Relaxed crystal structures

VSb2 (Pnnm), no spin, relaxed in r2SCAN:
{"group": "Pnnm", "cell": {"a": 6.406, "b": 6.946, "c": 3.024}, "sites": [["V", "2a", 0, 0, 0], ["Sb", "4g", 0.1807, 0.3583, 0]]}

Mn2Be (I4/mcm), relaxed in r2SCAN:
{"group": "I4/mcm", "cell": {"a": 5.483, "c": 4.536}, "sites": [["Mn", "8h", 0.1574, 0.6574, 0], ["Be", "4a", 0, 0, 0.25]]}

Cr2Be (I4/mcm), relaxed in r2SCAN:
{"group": "I4/mcm", "cell": {"a": 5.684, "c": 4.42}, "sites": [["Cr", "8h", 0.1599, 0.6599, 0], ["Be", "4a", 0, 0, 0.25]]}
